Relaxed point defects in Zn2HfO4 (C2/m)

Each is one defect in a periodic cell, named by the atoms that it adds and removes. Nearby atoms may have rearranged, and its site needn't be the most stable one. Unless it was free, the lattice is the bulk crystal's, which may come from another functional.

One interstitial Cl atom (ClHf9O36Zn18, charge +3), loosely relaxed in r2SCAN:
64
Lattice="0 9.7439 0 7.0493 4.8719 -5.0093 -9.5037 0 -4.9152" pbc="T T T"
Hf -2.469 11.358 -9.911
Hf -2.584 8.198 -9.828
O -0.933 5.097 -8.644
O -1.377 8.103 -8.151
O -1.407 11.369 -8.12
Zn 0.625 11.351 -7.961
Zn 0.674 8.147 -7.887
Zn -4.913 6.504 -7.809
Zn -4.961 9.77 -7.805
Zn -4.908 3.24 -7.709
Zn 1.156 4.869 -7.378
Zn -1.554 9.721 -6.999
Zn -1.449 6.602 -6.895
O 0.465 9.768 -6.783
Zn -1.432 12.766 -6.78
O -5.058 4.895 -6.673
O 0.473 6.544 -6.709
O -5.088 8.139 -6.692
O 0.454 12.942 -6.735
O -5.201 11.344 -6.614
O 2.554 4.89 -5.779
O -8.383 1.607 -5.694
O -2.883 3.275 -5.692
O -2.851 6.5 -5.672
O 2.637 8.099 -5.639
O -2.894 9.768 -5.641
O 2.637 11.386 -5.629
O -8.443 4.858 -5.546
Hf 6.77 14.513 -5.076
Hf -3.936 1.676 -4.952
Hf -3.951 8.087 -4.982
Hf 1.534 9.724 -5.023
Hf 1.532 3.247 -4.916
Hf -4 4.897 -4.891
Hf 1.501 6.538 -4.851
Cl -6.997 0.837 -4.8
O 0.384 4.866 -4.28
O -5.086 6.517 -4.258
O 0.365 8.139 -4.295
O -5.059 3.26 -4.225
O 5.959 6.446 -4.236
O -5.178 9.776 -4.154
O 5.868 9.76 -4.247
O 0.455 11.374 -4.197
O 5.893 12.987 -4.194
O 2.598 3.363 -3.185
O 2.548 9.684 -3.204
O -2.959 1.64 -3.145
O -2.927 4.868 -3.119
O 2.558 6.485 -3.115
O -2.988 8.126 -3.147
Zn -0.966 1.661 -2.971
Zn -0.959 8.068 -2.966
Zn -0.906 4.866 -2.886
Zn 2.224 11.398 -2.432
Zn -3.099 3.258 -1.983
Zn -3.106 6.493 -1.985
Zn 2.384 8.118 -2.004
Zn -3.088 9.748 -2.044
Zn 2.433 4.899 -1.925
O -1.087 6.503 -1.762
O -1.096 9.746 -1.844
O -1.038 3.209 -1.747
O 0.988 8.132 -0.716

One interstitial Cl atom (ClHf9O36Zn18, atomic moments summing to 0.9 μB), loosely relaxed in r2SCAN:
64
Lattice="0 9.7439 0 7.0493 4.8719 -5.0093 -9.5037 0 -4.9152" pbc="T T T"
O -1.417 8.117 -8.161
O -1.505 4.841 -8.096
O -1.422 11.374 -8.126
Zn -4.893 3.266 -7.864
Zn 0.613 8.109 -7.922
Zn 0.612 11.372 -7.949
Zn 0.597 4.849 -7.812
Zn -4.917 6.53 -7.804
Zn -4.888 9.801 -7.825
Zn -1.56 6.494 -7.027
Zn -1.567 9.748 -7.003
Zn -1.601 12.966 -6.968
O -4.46 11.421 -6.893
O 0.48 9.757 -6.789
O -5.015 4.878 -6.709
O 0.466 6.507 -6.745
O -5.022 8.176 -6.669
O 0.454 12.948 -6.742
O 2.651 4.892 -5.666
O 2.652 8.115 -5.667
O -8.384 4.874 -5.552
O -2.8 6.482 -5.601
O -8.432 8.153 -5.6
O 2.66 11.38 -5.639
O -2.758 3.301 -5.481
O -2.775 9.702 -5.549
Cl -6.575 10.689 -5.098
Hf 1.553 3.278 -5.005
Hf 6.927 4.865 -4.996
Hf 6.929 8.186 -4.999
Hf 1.542 9.722 -5.025
Hf -3.918 11.392 -4.956
Hf 7.026 11.387 -5.009
Hf -3.957 4.875 -4.901
Hf 1.534 6.513 -4.946
Hf -3.87 8.07 -4.919
O 5.847 9.779 -4.376
O 5.845 12.998 -4.406
O 0.421 4.871 -4.298
O -5.107 6.512 -4.274
O 5.889 6.526 -4.259
O 0.421 8.145 -4.282
O -5.03 3.28 -4.184
O 0.512 11.368 -4.15
O -4.783 9.665 -3.848
O -2.869 1.673 -3.154
O 2.614 3.297 -3.176
O 2.63 9.724 -3.218
O -2.956 4.933 -3.098
O 2.562 6.516 -3.126
O -2.88 8.045 -3.113
Zn -0.931 4.889 -2.981
Zn -0.907 1.644 -2.859
Zn -0.873 8.14 -2.906
Zn 2.036 11.376 -2.412
Zn -3.177 9.748 -2.137
Zn -3.119 3.271 -2.048
Zn 2.45 4.886 -1.98
Zn 2.446 8.16 -1.989
Zn -3.013 6.5 -1.916
O -1.106 3.327 -1.801
O -0.983 6.488 -1.821
O -1.137 9.726 -1.783
O 0.758 1.686 -0.983

One interstitial Cl atom (ClHf9O36Zn18, charge +2, atomic moments summing to 0.9 μB), loosely relaxed in r2SCAN:
64
Lattice="0 9.7439 0 7.0493 4.8719 -5.0093 -9.5037 0 -4.9152" pbc="T T T"
O -1.549 4.877 -8.224
O -1.391 11.421 -8.155
O -1.396 8.104 -8.149
Zn 0.649 8.127 -7.948
Zn -4.956 9.762 -7.891
Zn 0.653 11.397 -7.944
Zn -4.917 3.251 -7.837
Zn -4.926 6.528 -7.836
Zn 1.312 4.888 -7.25
Zn -1.476 6.498 -7.007
Zn -1.508 9.764 -7.046
Zn -1.464 13.015 -6.997
O 0.527 9.761 -6.818
O -5.031 4.89 -6.732
O 0.496 6.558 -6.704
O -5.067 8.161 -6.707
O -5.064 11.363 -6.707
O 0.505 12.959 -6.695
O 2.595 4.895 -5.753
O -2.807 3.312 -5.67
O -2.802 6.471 -5.658
O -8.432 4.895 -5.566
O 2.651 8.123 -5.595
O -2.806 9.763 -5.645
O 2.658 11.404 -5.586
Hf 6.799 4.9 -5.131
Hf -3.862 1.709 -5.025
Hf -3.863 8.071 -5.028
Hf 6.994 8.146 -5.008
Hf 1.534 9.764 -4.989
Hf 6.987 11.379 -5
Hf -4.003 4.888 -4.926
Hf 1.503 3.203 -4.823
Hf 1.498 6.578 -4.828
O 5.805 6.524 -4.357
O 5.809 13.005 -4.365
O -5.083 3.239 -4.297
O 0.4 4.888 -4.28
O -5.082 6.541 -4.298
O 0.366 8.157 -4.292
O 5.885 9.764 -4.302
O 0.37 11.366 -4.289
O -4.994 9.764 -4.228
Cl -6.905 9.731 -4.128
O 2.532 9.766 -3.159
O -2.991 1.664 -3.148
O 2.552 3.282 -3.093
O -2.992 4.895 -3.12
O 2.547 6.499 -3.099
O -2.989 8.117 -3.147
Zn -0.957 1.708 -2.96
Zn -0.958 8.086 -2.961
Zn -0.951 4.892 -2.945
Zn -3.054 9.761 -2.056
Zn -3.122 3.276 -1.978
Zn -3.123 6.507 -1.977
Zn 2.396 8.157 -2.012
Zn 2.399 11.368 -1.995
Zn 2.453 4.89 -1.923
O -1.109 9.766 -1.926
O -1.096 3.287 -1.806
O -1.087 6.502 -1.81
O 0.953 1.63 -0.773
O 0.955 8.159 -0.783

One interstitial N atom (Hf9NO36Zn18, charge -3), loosely relaxed in r2SCAN:
64
Lattice="0 9.7439 0 7.0493 4.8719 -5.0093 -9.5037 0 -4.9152" pbc="T T T"
O -1.371 4.9 -8.198
Zn 0.561 8.12 -8.197
O -1.369 11.337 -8.193
Zn -4.969 3.252 -7.869
Zn 0.683 4.907 -7.918
Zn -4.959 6.482 -7.922
O -2.023 8.133 -7.874
Zn -4.952 9.759 -7.935
Zn 0.691 11.337 -7.914
Zn -1.471 12.99 -7.095
Zn -1.521 6.498 -7.016
Zn -1.516 9.749 -6.991
O 0.49 6.561 -6.852
O 0.494 9.679 -6.852
O -5.058 8.127 -6.758
O 0.532 12.994 -6.82
O -4.958 4.883 -6.7
O -4.942 11.359 -6.715
Zn -6.913 1.855 -6.399
Zn -6.88 4.562 -6.306
O -2.747 3.254 -5.707
O 2.591 4.867 -5.686
O 2.636 8.135 -5.705
O 2.593 11.384 -5.686
O -2.756 6.516 -5.555
O -8.395 8.12 -5.596
O -2.754 9.743 -5.536
Hf 1.53 6.503 -4.982
Hf -3.963 8.125 -5.03
Hf 1.531 9.75 -4.977
Hf 6.959 11.392 -5.037
Hf 6.948 14.575 -5.041
Hf -9.361 3.235 -4.894
N -7.276 3.181 -4.939
Hf 1.492 3.255 -4.873
Hf -3.815 4.871 -4.9
Hf -3.838 11.383 -4.902
O 5.889 9.799 -4.364
O 0.346 4.891 -4.325
O 5.902 6.434 -4.34
O -5.073 6.46 -4.307
O 0.359 8.127 -4.332
O -5.077 9.783 -4.307
O 0.342 11.356 -4.327
O 5.848 12.982 -4.291
O -4.691 3.262 -4.027
O 2.592 6.555 -3.266
O 2.57 3.245 -3.163
O -3.075 8.116 -3.177
O 2.578 9.735 -3.231
O -2.823 1.578 -3.125
O -2.811 4.93 -3.125
Zn -1.025 8.122 -3.053
Zn -0.713 1.568 -2.699
Zn -0.695 4.922 -2.695
Zn -3.076 3.252 -2.067
Zn 2.366 8.123 -2.102
Zn -3.138 6.511 -2.023
Zn -3.156 9.729 -2.037
O -1.185 6.645 -1.789
O -1.213 9.585 -1.783
O -1.097 3.251 -1.725
O 0.76 1.372 -1.138
O 0.802 5.105 -1.104

One interstitial N atom (Hf9NO36Zn18, charge -1), loosely relaxed in r2SCAN:
64
Lattice="0 9.7439 0 7.0493 4.8719 -5.0093 -9.5037 0 -4.9152" pbc="T T T"
Hf -2.469 11.372 -9.891
N -3.452 6.497 -8.727
O -1.324 4.83 -8.14
O -1.323 8.164 -8.14
O -1.413 11.368 -8.091
Zn 0.661 4.875 -7.912
Zn 0.661 8.116 -7.91
Zn 0.628 11.367 -7.921
Zn -4.907 3.264 -7.82
Zn -4.903 9.724 -7.82
Zn -4.976 6.494 -7.61
Zn -1.572 6.497 -7.107
Zn -1.5 9.729 -6.986
Zn -1.5 13.006 -6.986
O 0.54 6.494 -6.781
O 0.549 9.754 -6.785
O 0.549 12.978 -6.785
O -5.021 11.365 -6.696
O -5.148 4.804 -6.595
O -5.146 8.183 -6.595
O 2.754 4.849 -5.674
O -2.861 6.495 -5.675
O 2.754 8.142 -5.674
O -2.818 3.263 -5.629
O -2.821 9.729 -5.629
O 2.743 11.369 -5.636
O -8.373 1.624 -5.538
O -8.413 4.882 -5.516
O -8.411 8.115 -5.52
O 5.503 6.492 -5.218
Hf 6.959 4.917 -4.988
Hf 1.641 6.493 -5.032
Hf 6.958 8.07 -4.989
Hf 1.594 9.746 -4.995
Hf 1.593 12.989 -4.996
Hf -3.918 1.624 -4.909
Hf -3.945 4.862 -4.907
Hf -3.945 8.124 -4.906
O 0.48 4.891 -4.369
O 0.482 8.095 -4.37
O 0.455 11.366 -4.363
O 5.861 9.736 -4.315
O 5.857 12.998 -4.313
O -5.015 3.223 -4.194
O -5.051 6.491 -4.213
O -5.011 9.764 -4.191
O -2.834 1.624 -3.135
O 2.553 3.235 -3.143
O -2.881 4.883 -3.133
O 2.54 6.494 -3.121
O -2.88 8.108 -3.134
O 2.556 9.755 -3.145
Zn -0.828 4.934 -3.014
Zn -0.826 8.058 -3.014
Zn -0.789 1.623 -2.933
Zn -2.92 3.242 -1.98
Zn 2.338 4.843 -2.007
Zn -3.015 6.495 -1.998
Zn 2.341 8.146 -2.008
Zn -2.921 9.747 -1.981
Zn 2.44 11.366 -1.98
O -0.875 3.331 -1.947
O -0.876 9.659 -1.947
O -0.985 6.495 -1.818

One interstitial N atom (Hf9NO36Zn18, charge +1, atomic moments summing to 1.6 μB), loosely relaxed in r2SCAN:
64
Lattice="0 9.7439 0 7.0493 4.8719 -5.0093 -9.5037 0 -4.9152" pbc="T T T"
O -0.775 4.884 -8.701
O -1.453 8.079 -8.105
O -1.455 11.388 -8.1
Zn -4.858 3.248 -7.87
Zn -4.861 6.469 -7.874
Zn 0.591 8.111 -7.921
Zn -4.919 9.732 -7.896
Zn 0.59 11.355 -7.921
N -1.688 4.86 -7.813
Zn 1.11 4.861 -7.544
Zn -1.586 9.731 -7.006
Zn -1.501 6.647 -6.758
O -5.027 8.103 -6.76
O 0.46 9.733 -6.785
O -5.027 11.358 -6.757
Zn -1.498 12.826 -6.763
O -5.003 4.86 -6.737
O 0.456 6.512 -6.727
O 0.458 12.953 -6.728
O 2.538 4.864 -5.789
O -8.386 4.865 -5.561
O 2.628 8.108 -5.613
O -2.871 9.734 -5.618
O 2.627 11.363 -5.612
O -2.874 3.242 -5.532
O -2.869 6.493 -5.521
Hf 7.019 8.111 -5.019
Hf 1.501 9.734 -4.971
Hf 7.02 11.36 -5.016
Hf 1.515 3.216 -4.892
Hf -4.035 4.865 -4.895
Hf 1.515 6.509 -4.894
Hf -4.024 8.117 -4.937
Hf -4.016 11.352 -4.936
O 5.904 6.44 -4.374
O 5.904 13.027 -4.373
O -5.168 3.23 -4.28
O 0.387 4.861 -4.263
O -5.176 6.495 -4.285
O 0.363 8.1 -4.302
O 5.903 9.733 -4.332
O 0.363 11.365 -4.301
O -5.077 9.738 -4.21
O 2.596 3.268 -3.157
O 2.592 6.456 -3.157
O 2.55 9.732 -3.171
O -2.994 1.643 -3.121
O -3.013 4.867 -3.097
O -3.002 8.09 -3.118
Zn -0.976 1.69 -2.983
Zn -0.985 8.035 -2.995
Zn -0.966 4.868 -2.934
Zn -3.121 3.25 -1.968
Zn 2.464 4.861 -1.97
Zn -3.121 6.482 -1.967
Zn 2.449 8.101 -2.04
Zn -3.094 9.739 -2.049
Zn 2.452 11.362 -2.042
O -1.085 9.732 -1.941
O -1.094 3.257 -1.794
O -1.093 6.475 -1.792
O 1.03 1.643 -0.802
O 1.038 8.088 -0.786
Hf -0.115 9.735 -0.232

One interstitial N atom (Hf9NO36Zn18, charge +3), loosely relaxed in r2SCAN:
64
Lattice="0 9.7439 0 7.0493 4.8719 -5.0093 -9.5037 0 -4.9152" pbc="T T T"
O -1.039 7.759 -8.758
O -1.459 4.933 -8.118
O -1.44 11.358 -8.106
Zn 0.623 4.871 -7.973
Zn 0.613 11.399 -7.98
Zn -4.964 3.289 -7.856
Zn -4.882 6.518 -7.836
Zn -4.874 9.75 -7.767
Zn 1.109 8.127 -7.554
Zn -1.55 13.011 -6.995
O 0.505 6.471 -6.764
O 0.47 9.776 -6.796
O 0.475 13.01 -6.832
O -5.067 4.892 -6.749
O -5.03 8.126 -6.725
Zn -1.395 10.035 -6.65
O -5.082 11.409 -6.749
Zn -1.366 6.25 -6.616
O 2.581 8.134 -5.825
O -2.873 3.272 -5.651
O -2.887 9.766 -5.653
O -8.474 4.836 -5.58
O 2.69 4.895 -5.621
O -2.865 6.529 -5.631
O 2.666 11.387 -5.634
O -8.208 1.766 -5.537
O -8.411 8.182 -5.516
Hf 6.674 8.282 -5.176
Hf -4.024 1.653 -4.962
Hf -4.004 4.899 -4.96
Hf 1.554 9.769 -4.953
Hf 1.52 13.022 -5.042
Hf 6.863 4.776 -4.919
Hf -9.478 6.513 -4.92
Hf 1.568 6.497 -4.904
Hf -3.983 8.138 -4.907
N -7.501 2.024 -4.44
O 0.364 4.909 -4.395
O 0.382 11.364 -4.373
O -5.122 6.522 -4.3
O 5.929 6.574 -4.349
O 0.406 8.138 -4.329
O -5.11 9.755 -4.296
O 5.795 9.809 -4.349
O 5.828 12.969 -4.334
O -5.067 3.285 -4.216
O -2.96 1.611 -3.17
O 2.48 3.307 -3.173
O -2.951 4.945 -3.16
O 2.549 9.687 -3.163
Zn -0.978 1.591 -3.089
Zn -0.955 4.986 -3.066
O 2.552 6.529 -3.115
O -2.912 8.158 -3.122
Zn -0.882 8.16 -2.937
Zn 2.458 11.37 -2.278
Zn -3.107 3.279 -2.148
O -1.058 3.266 -1.97
Zn 2.397 4.898 -1.999
Zn -3.057 6.54 -1.973
Zn -3.081 9.767 -2.002
Zn 2.449 8.124 -1.936
O -1.003 6.521 -1.807
O -0.967 9.826 -1.789

One interstitial N atom (Hf9NO36Zn18, charge -2, atomic moments summing to 0.7 μB), loosely relaxed in r2SCAN:
64
Lattice="0 9.7439 0 7.0493 4.8719 -5.0093 -9.5037 0 -4.9152" pbc="T T T"
Zn 0.493 8.09 -8.251
O -1.39 4.908 -8.153
O -1.39 11.343 -8.151
Zn 0.663 4.908 -7.906
Zn -4.953 6.493 -7.912
O -1.852 8.139 -7.936
Zn -4.927 9.722 -7.919
Zn 0.668 11.331 -7.905
Zn -4.89 3.244 -7.811
Zn -1.494 12.996 -7.06
Zn -1.529 6.505 -6.967
O 0.503 9.662 -6.851
Zn -1.519 9.755 -6.948
O 0.495 6.57 -6.843
O 0.52 12.992 -6.818
Zn -6.959 4.671 -6.667
O -4.967 4.882 -6.699
O -5.065 8.117 -6.746
O -4.941 11.343 -6.719
Zn -6.959 11.48 -6.722
O -2.778 3.256 -5.682
O 2.596 4.878 -5.69
O 2.594 11.366 -5.693
O -8.407 8.13 -5.566
O 2.683 8.123 -5.627
O -2.789 6.524 -5.546
O -2.783 9.738 -5.532
N -7.243 3.192 -5.116
Hf 6.951 4.857 -5
Hf 1.532 6.501 -4.977
Hf -3.986 8.129 -4.983
Hf 1.53 9.737 -4.987
Hf 6.954 11.394 -4.998
Hf -3.87 1.64 -4.896
Hf -9.382 3.242 -4.929
Hf 1.491 3.25 -4.93
Hf -3.856 4.871 -4.891
O 5.878 9.778 -4.367
O 0.36 4.883 -4.317
O -5.087 6.467 -4.284
O 5.879 6.461 -4.342
O 0.381 8.121 -4.312
O -5.094 9.784 -4.287
O 0.362 11.354 -4.32
O 5.847 12.998 -4.304
O -4.743 3.263 -4.011
O 2.618 3.239 -3.232
O 2.549 6.469 -3.176
O 2.555 9.781 -3.168
O -2.838 1.588 -3.117
O -2.829 4.922 -3.114
O -3.042 8.125 -3.149
Zn -0.992 8.127 -3.018
Zn -0.765 1.585 -2.757
Zn -0.759 4.919 -2.752
Zn -3.085 3.253 -2.05
Zn 2.364 8.114 -2.069
Zn -3.115 6.514 -2.008
Zn -3.122 9.738 -2.013
O -1.067 3.252 -1.762
O -1.139 6.613 -1.789
O -1.149 9.636 -1.787
O 0.851 1.426 -0.996
O 0.869 5.079 -0.967

One interstitial N atom (Hf9NO36Zn18, atomic moments summing to 0.8 μB), loosely relaxed in r2SCAN:
64
Lattice="0 9.7439 0 7.0493 4.8719 -5.0093 -9.5037 0 -4.9152" pbc="T T T"
O -0.728 4.877 -8.776
O -1.462 8.069 -8.1
O -1.463 11.41 -8.097
Zn -4.857 3.246 -7.884
N -1.797 4.871 -7.922
Zn -4.861 6.472 -7.887
Zn 0.573 8.107 -7.921
Zn -4.907 9.734 -7.87
Zn 0.573 11.37 -7.917
Zn 1.001 4.866 -7.633
Zn -1.586 9.738 -7.025
Zn -1.521 6.537 -6.821
O 0.459 9.737 -6.782
Zn -1.521 12.946 -6.826
O -5.005 4.86 -6.744
O 0.464 6.516 -6.726
O -5.025 8.099 -6.745
O -5.025 11.366 -6.742
O 0.462 12.962 -6.726
O 2.557 4.864 -5.749
O -8.383 4.862 -5.563
O 2.627 8.112 -5.617
O -2.86 9.736 -5.628
O 2.625 11.36 -5.617
O -2.867 3.251 -5.525
O -2.862 6.483 -5.516
Hf 7.003 8.109 -5.021
Hf 1.497 9.734 -4.968
Hf 7.004 11.357 -5.02
Hf -3.985 1.612 -4.921
Hf 1.514 3.222 -4.91
Hf -4.038 4.865 -4.898
Hf 1.515 6.505 -4.911
Hf -3.991 8.114 -4.924
O 5.851 6.501 -4.42
O 5.851 12.963 -4.42
O -5.166 3.224 -4.27
O 0.385 4.862 -4.274
O -5.172 6.501 -4.272
O 0.374 8.105 -4.276
O 5.893 9.732 -4.324
O 0.375 11.361 -4.277
O -5.038 9.736 -4.217
O 2.594 3.268 -3.163
O 2.592 6.458 -3.161
O 2.562 9.734 -3.168
O -2.974 1.628 -3.109
O -3.029 4.863 -3.096
O -2.979 8.095 -3.111
Zn -0.979 4.861 -2.964
Zn -0.924 1.639 -2.898
Zn -0.931 8.075 -2.904
Zn -3.117 3.237 -1.971
Zn 2.456 4.861 -1.979
Zn -3.118 6.486 -1.97
Zn 2.452 8.099 -2.036
Zn -3.068 9.73 -1.994
Zn 2.455 11.368 -2.037
O -1.097 3.274 -1.81
O -1.097 6.445 -1.808
O -1.084 9.728 -1.842
O 1.017 1.677 -0.825
O 1.019 8.049 -0.817
Hf -0.019 9.733 -0.066

One interstitial N atom (Hf9NO36Zn18, charge +2, atomic moments summing to 0.8 μB), loosely relaxed in r2SCAN:
64
Lattice="0 9.7439 0 7.0493 4.8719 -5.0093 -9.5037 0 -4.9152" pbc="T T T"
Hf -2.428 11.38 -9.908
O -1.055 5.3 -8.668
O -1.506 8.139 -8.093
O -1.408 11.385 -8.097
Zn 0.554 8.1 -7.999
Zn 0.64 11.342 -7.952
Zn -4.877 3.259 -7.753
Zn -4.908 6.495 -7.828
Zn -4.949 9.742 -7.844
Zn 0.954 4.872 -7.632
Zn -1.529 9.749 -6.95
Zn -1.447 6.624 -6.827
O 0.493 9.724 -6.82
O 0.458 12.971 -6.768
O -5.056 4.888 -6.7
O 0.481 6.527 -6.736
O -5.054 8.129 -6.728
O -5.09 11.352 -6.714
Zn -1.416 12.708 -6.659
O 2.598 4.872 -5.782
O -2.898 3.246 -5.647
O -2.851 6.465 -5.649
O 2.694 8.114 -5.616
O -8.466 8.157 -5.596
O -2.865 9.771 -5.626
O 2.667 11.373 -5.643
O -8.294 1.624 -5.523
O -8.416 4.849 -5.514
Hf 6.778 14.53 -5.107
Hf -3.955 8.112 -4.952
Hf 1.532 9.73 -5.022
Hf -4.044 1.609 -4.922
Hf 1.567 3.247 -4.941
Hf -3.986 4.875 -4.9
Hf 1.557 6.514 -4.918
Hf 6.87 8.218 -4.919
N -7.425 1.304 -4.44
O 0.393 11.38 -4.352
O 0.419 4.864 -4.297
O -5.084 6.505 -4.263
O 5.877 6.464 -4.338
O 0.395 8.115 -4.34
O 5.832 9.802 -4.327
O 5.877 12.997 -4.268
O -5.094 3.265 -4.245
O -5.004 9.697 -4.155
O -2.941 1.657 -3.154
O 2.564 3.297 -3.151
O -2.902 8.074 -3.151
O 2.51 9.724 -3.167
O -2.902 4.861 -3.124
O 2.546 6.485 -3.114
Zn -0.955 1.672 -3.046
Zn -0.907 8.063 -2.991
Zn -0.878 4.864 -2.917
Zn 2.416 11.376 -2.18
Zn -3.11 9.733 -2.123
Zn -3.083 3.251 -2.003
Zn 2.419 4.879 -1.953
Zn -3.053 6.474 -1.979
Zn 2.407 8.124 -1.997
O -1.037 9.767 -1.9
O -0.986 3.207 -1.786
O -1.015 6.494 -1.779

One interstitial S atom (Hf9O36SZn18, charge -2), loosely relaxed in r2SCAN:
64
Lattice="0 9.7439 0 7.0493 4.8719 -5.0093 -9.5037 0 -4.9152" pbc="T T T"
O -3.439 6.49 -9.182
O -1.381 11.369 -8.106
O -1.562 4.775 -8.035
Zn 0.505 4.892 -7.955
O -1.58 8.22 -8.022
Zn -4.797 3.239 -7.894
Zn -4.796 6.491 -7.864
Zn 0.519 8.109 -7.931
Zn -4.795 9.742 -7.909
Zn 0.655 11.37 -7.907
Zn -1.624 6.496 -7.085
Zn -1.6 9.811 -6.91
Zn -1.591 12.931 -6.914
O -4.964 8.135 -6.75
O 0.466 9.747 -6.762
O -4.691 11.357 -6.838
O 0.47 12.992 -6.764
O -4.967 4.851 -6.74
O 0.404 6.491 -6.689
O 2.617 4.869 -5.675
O 2.616 8.124 -5.683
O 2.652 11.368 -5.659
O -8.298 4.874 -5.627
O -2.797 6.501 -5.596
O -8.295 8.125 -5.62
O -2.855 3.225 -5.52
O -2.845 9.777 -5.5
Hf 1.537 6.494 -4.989
Hf 1.51 9.75 -4.981
Hf 1.506 12.983 -4.981
Hf -4.14 1.628 -4.865
Hf -3.904 4.892 -4.914
Hf -9.458 6.492 -4.903
Hf -3.91 8.109 -4.923
S -6.956 1.678 -4.778
O 5.99 9.743 -4.39
O 5.985 12.979 -4.379
O -5.12 6.497 -4.292
O 0.38 11.365 -4.303
O 0.453 4.857 -4.219
O 0.451 8.13 -4.22
O -4.887 3.408 -3.951
O -4.933 9.595 -4.002
O 2.668 3.234 -3.226
O 2.665 6.495 -3.198
O 2.667 9.753 -3.225
O -2.925 1.62 -3.132
O -2.871 4.986 -3.141
O -2.896 8.017 -3.141
Zn -0.883 4.874 -2.889
Zn -0.9 8.119 -2.905
Zn -0.938 1.623 -2.814
Zn -3.18 3.304 -2.114
Zn 2.513 4.856 -2.08
Zn 2.511 8.13 -2.078
Zn -3.187 9.691 -2.103
Zn 2.368 11.364 -2.133
Zn -2.998 6.498 -1.912
O -0.964 6.501 -1.777
O -1.22 3.391 -1.693
O -1.239 9.585 -1.689
O 0.494 1.601 -1.442
Hf 0.087 3.22 -0.087
Hf 0.062 9.752 -0.089

One interstitial S atom (Hf9O36SZn18), loosely relaxed in r2SCAN:
64
Lattice="0 9.7439 0 7.0493 4.8719 -5.0093 -9.5037 0 -4.9152" pbc="T T T"
Hf -2.421 8.187 -9.892
O -1.49 4.904 -8.138
O -1.475 11.408 -8.116
Zn 0.549 4.947 -7.962
O -1.686 8.2 -7.957
Zn -4.894 6.506 -7.878
Zn -4.821 9.665 -7.915
Zn 0.568 11.407 -7.942
Zn -4.837 3.279 -7.845
Zn 0.55 8.145 -7.766
Zn -1.618 6.508 -6.977
Zn -1.579 13.031 -6.97
Zn -1.616 9.844 -6.919
O -4.732 11.324 -6.894
O 0.433 9.8 -6.767
O 0.452 13.032 -6.808
O -5.001 4.882 -6.724
O 0.407 6.501 -6.72
O -5.009 8.116 -6.723
O 2.627 4.917 -5.681
O 2.611 8.126 -5.685
O 2.634 11.379 -5.666
O -2.857 3.266 -5.574
O -8.408 4.963 -5.638
O -8.403 8.158 -5.587
O -2.841 6.481 -5.539
O -2.823 9.748 -5.479
S -6.927 2.302 -5.003
Hf 1.518 3.281 -5.03
Hf 6.915 4.843 -5.011
Hf 1.518 9.756 -4.992
Hf -4.006 11.346 -4.955
Hf -3.953 4.889 -4.898
Hf 1.51 6.507 -4.945
Hf -3.974 8.108 -4.904
O 5.881 9.749 -4.451
O 5.9 6.524 -4.353
O 5.839 12.996 -4.409
O 0.404 4.869 -4.279
O 0.398 8.152 -4.289
O 0.437 11.39 -4.269
O -5.11 3.274 -4.177
O -5.131 6.491 -4.249
O -5.073 9.702 -4.199
O 2.64 3.305 -3.263
O 2.575 6.509 -3.155
O 2.627 9.7 -3.214
O -2.953 1.661 -3.147
O -2.95 4.868 -3.093
O -2.963 8.112 -3.097
Zn -0.929 1.656 -2.961
Zn -0.939 8.152 -2.96
Zn -0.901 4.873 -2.908
Zn 2.55 11.374 -2.308
Zn -3.051 3.242 -1.959
Zn 2.466 4.852 -2.026
Zn -3.063 6.495 -1.971
Zn 2.445 8.123 -2
Zn -3.125 9.776 -2.046
O -1.02 3.249 -1.787
O -1.039 6.527 -1.836
O -1.075 9.774 -1.829
O 1.042 1.541 -0.822
Hf -0.026 6.52 -0.027

One interstitial S atom (Hf9O36SZn18, charge +2), loosely relaxed in r2SCAN:
64
Lattice="0 9.7439 0 7.0493 4.8719 -5.0093 -9.5037 0 -4.9152" pbc="T T T"
O -1.266 5.086 -8.451
O -1.443 8.098 -8.131
O -1.383 11.399 -8.139
Zn 0.611 8.07 -7.991
Zn 0.657 11.364 -7.948
Zn -4.957 6.528 -7.793
Zn -4.981 9.758 -7.796
Zn -4.933 3.245 -7.7
Zn 1.227 4.906 -7.442
Zn -1.492 9.747 -7.006
Zn -1.452 6.538 -6.902
Zn -1.438 12.944 -6.936
O 0.522 9.722 -6.839
O 0.486 12.99 -6.771
O -5.085 4.902 -6.681
O 0.491 6.529 -6.696
O -5.093 8.146 -6.669
O -5.17 11.348 -6.638
O 2.612 4.885 -5.781
O -2.868 3.288 -5.747
O -2.832 6.485 -5.658
O -2.84 9.765 -5.683
O -8.398 1.626 -5.566
O 2.695 8.104 -5.606
O 2.671 11.383 -5.643
O -8.453 4.838 -5.515
Hf 6.672 14.5 -5.058
Hf -3.919 8.118 -4.953
Hf 1.545 9.733 -5.037
Hf 7.02 11.341 -4.988
Hf -3.922 11.387 -4.966
Hf 1.543 3.233 -4.936
Hf -3.973 4.894 -4.913
Hf 1.54 6.532 -4.864
Hf 6.865 8.189 -4.896
S -7.252 0.845 -4.585
O 0.417 4.861 -4.299
O -5.057 6.519 -4.255
O 5.816 6.465 -4.313
O 0.393 8.139 -4.334
O 5.821 9.771 -4.26
O 0.426 11.37 -4.303
O 5.784 12.945 -4.253
O -5.028 3.254 -4.24
O -4.914 9.739 -4.092
O -2.901 1.673 -3.166
O 2.501 9.706 -3.173
O 2.538 3.325 -3.146
O -2.905 4.853 -3.133
O 2.506 6.519 -3.063
O -2.892 8.08 -3.147
Zn -0.923 1.669 -3.003
Zn -0.892 8.05 -2.968
Zn -0.881 4.845 -2.919
Zn 2.308 11.381 -2.267
Zn -3.07 9.746 -2.117
Zn -3.085 3.252 -1.999
Zn -3.066 6.473 -1.996
Zn 2.397 4.899 -1.929
Zn 2.379 8.167 -1.913
O -1.063 9.755 -1.888
O -0.998 3.212 -1.77
O -1.039 6.467 -1.787
O 0.921 8.138 -0.694
